Relaxed structures from a DFT study of the reaction BH3 → BH2* + H* (dissociative adsorption) on bare TiN(100)

They can include metastable forms and reference structures, such as a clean host or a free molecule. Learned potentials proposed many of the starting structures, and made any amorphous part.

A slab (BH3N52Ti52), relaxed in r2SCAN+rVV10 with the first 52 atoms held:
108
Lattice="10.77 0 0 0 10.77 0 0 0 22.5" pbc="T T F"
N 0 0 6
Ti 2.071 0.414 6
N 4.142 0.828 6
Ti 6.213 1.243 6
N 8.285 1.657 6
Ti 10.356 2.071 6
N 1.657 2.485 6
Ti 3.728 2.9 6
N 5.799 3.314 6
Ti 7.87 3.728 6
N 9.941 4.142 6
Ti 1.243 4.557 6
N 3.314 4.971 6
Ti 5.385 5.385 6
N 7.456 5.799 6
Ti 9.527 6.213 6
N 0.828 6.628 6
Ti 2.9 7.042 6
N 4.971 7.456 6
Ti 7.042 7.87 6
N 9.113 8.285 6
Ti 0.414 8.699 6
N 2.485 9.113 6
Ti 4.557 9.527 6
N 6.628 9.941 6
Ti 8.699 10.356 6
Ti 0 0 8.112
N 2.071 0.414 8.112
Ti 4.142 0.828 8.112
N 6.213 1.243 8.112
Ti 8.285 1.657 8.112
N 10.356 2.071 8.112
Ti 1.657 2.485 8.112
N 3.728 2.9 8.112
Ti 5.799 3.314 8.112
N 7.87 3.728 8.112
Ti 9.941 4.142 8.112
N 1.243 4.557 8.112
Ti 3.314 4.971 8.112
N 5.385 5.385 8.112
Ti 7.456 5.799 8.112
N 9.527 6.213 8.112
Ti 0.828 6.628 8.112
N 2.9 7.042 8.112
Ti 4.971 7.456 8.112
N 7.042 7.87 8.112
Ti 9.113 8.285 8.112
N 0.414 8.699 8.112
Ti 2.485 9.113 8.112
N 4.557 9.527 8.112
Ti 6.628 9.941 8.112
N 8.699 10.356 8.112
N 0 0 10.239
Ti 2.071 0.42 10.23
N 4.143 0.828 10.239
Ti 6.214 1.241 10.222
N 8.285 1.659 10.24
Ti 10.356 2.088 10.24
N 1.655 2.488 10.243
Ti 3.72 2.902 10.233
N 5.801 3.313 10.238
Ti 7.879 3.729 10.227
N 9.94 4.144 10.245
Ti 1.235 4.563 10.235
N 3.312 4.969 10.242
Ti 5.379 5.383 10.228
N 7.458 5.8 10.241
Ti 9.544 6.204 10.237
N 0.828 6.629 10.245
Ti 2.886 7.033 10.238
N 4.969 7.455 10.239
Ti 7.044 7.873 10.218
N 9.115 8.283 10.24
Ti 0.417 8.689 10.226
N 2.486 9.114 10.241
Ti 4.559 9.526 10.22
N 6.629 9.941 10.237
Ti 8.699 10.359 10.218
Ti 4.158 0.826 12.235
Ti 8.286 1.646 12.237
Ti 1.674 2.403 12.239
Ti 5.818 3.305 12.234
Ti 3.398 4.977 12.237
Ti 7.439 5.807 12.235
Ti 4.972 7.469 12.234
Ti 9.102 8.285 12.234
Ti 2.493 9.129 12.238
Ti 6.63 9.941 12.233
Ti 10.762 10.751 12.234
Ti 9.871 4.132 12.288
N 9.508 6.226 12.348
Ti 0.825 6.7 12.287
N 2.078 0.408 12.402
N 6.216 1.238 12.389
N 10.363 2.06 12.381
N 3.729 2.899 12.388
N 7.865 3.723 12.403
N 1.24 4.559 12.393
N 5.391 5.388 12.402
N 2.913 7.041 12.381
N 7.042 7.876 12.386
N 0.411 8.705 12.404
N 4.563 9.528 12.388
N 8.696 10.356 12.386
B 0.923 4.771 13.885
H 10.536 4.343 14.184
H 0.878 6.005 14.184
H 1.713 4.243 14.652

A slab (BH3N52Ti52), relaxed in r2SCAN+rVV10 with the first 52 atoms held:
108
Lattice="10.77 0 0 0 10.77 0 0 0 22.5" pbc="T T F"
N 0 0 6
Ti 2.071 0.414 6
N 4.142 0.828 6
Ti 6.214 1.243 6
N 8.285 1.657 6
Ti 10.356 2.071 6
N 1.657 2.485 6
Ti 3.728 2.9 6
N 5.799 3.314 6
Ti 7.87 3.728 6
N 9.942 4.142 6
Ti 1.243 4.557 6
N 3.314 4.971 6
Ti 5.385 5.385 6
N 7.456 5.799 6
Ti 9.527 6.214 6
N 0.828 6.628 6
Ti 2.9 7.042 6
N 4.971 7.456 6
Ti 7.042 7.87 6
N 9.113 8.285 6
Ti 0.414 8.699 6
N 2.485 9.113 6
Ti 4.557 9.527 6
N 6.628 9.942 6
Ti 8.699 10.356 6
Ti 0 0 8.112
N 2.071 0.414 8.112
Ti 4.142 0.828 8.112
N 6.214 1.243 8.112
Ti 8.285 1.657 8.112
N 10.356 2.071 8.112
Ti 1.657 2.485 8.112
N 3.728 2.9 8.112
Ti 5.799 3.314 8.112
N 7.87 3.728 8.112
Ti 9.942 4.142 8.112
N 1.243 4.557 8.112
Ti 3.314 4.971 8.112
N 5.385 5.385 8.112
Ti 7.456 5.799 8.112
N 9.527 6.214 8.112
Ti 0.828 6.628 8.112
N 2.9 7.042 8.112
Ti 4.971 7.456 8.112
N 7.042 7.87 8.112
Ti 9.113 8.285 8.112
N 0.414 8.699 8.112
Ti 2.485 9.113 8.112
N 4.557 9.527 8.112
Ti 6.628 9.942 8.112
N 8.699 10.356 8.112
N 0.001 0.001 10.237
Ti 2.069 0.417 10.218
N 4.142 0.829 10.241
Ti 6.212 1.251 10.227
N 8.283 1.658 10.24
Ti 10.353 2.069 10.219
N 1.658 2.487 10.24
Ti 3.737 2.915 10.238
N 5.797 3.312 10.245
Ti 7.853 3.728 10.239
N 9.941 4.141 10.238
Ti 1.255 4.559 10.225
N 3.314 4.971 10.245
Ti 5.38 5.377 10.237
N 7.455 5.797 10.242
Ti 9.523 6.213 10.229
N 0.828 6.628 10.241
Ti 2.907 7.028 10.237
N 4.972 7.453 10.241
Ti 7.039 7.863 10.232
N 9.113 8.285 10.238
Ti 0.416 8.701 10.219
N 2.487 9.112 10.239
Ti 4.559 9.52 10.228
N 6.629 9.943 10.237
Ti 8.701 10.357 10.22
Ti 0 0 12.233
Ti 4.135 0.809 12.235
Ti 8.297 1.659 12.237
Ti 1.656 2.473 12.234
Ti 9.96 4.135 12.233
Ti 7.539 5.815 12.237
Ti 0.811 6.636 12.237
Ti 4.967 7.541 12.237
Ti 9.114 8.298 12.234
Ti 2.474 9.113 12.234
Ti 6.637 9.962 12.233
N 3.717 2.881 12.347
Ti 5.811 3.243 12.287
Ti 3.242 4.969 12.287
N 2.066 0.414 12.385
N 6.219 1.237 12.404
N 10.356 2.067 12.386
N 7.882 3.735 12.38
N 1.237 4.553 12.403
N 5.383 5.382 12.392
N 9.535 6.22 12.403
N 2.901 7.055 12.381
N 7.043 7.871 12.387
N 0.414 8.705 12.387
N 4.554 9.533 12.403
N 8.704 10.358 12.387
B 5.172 5.067 13.884
H 5.601 3.91 14.183
H 3.938 5.021 14.183
H 5.699 5.855 14.652
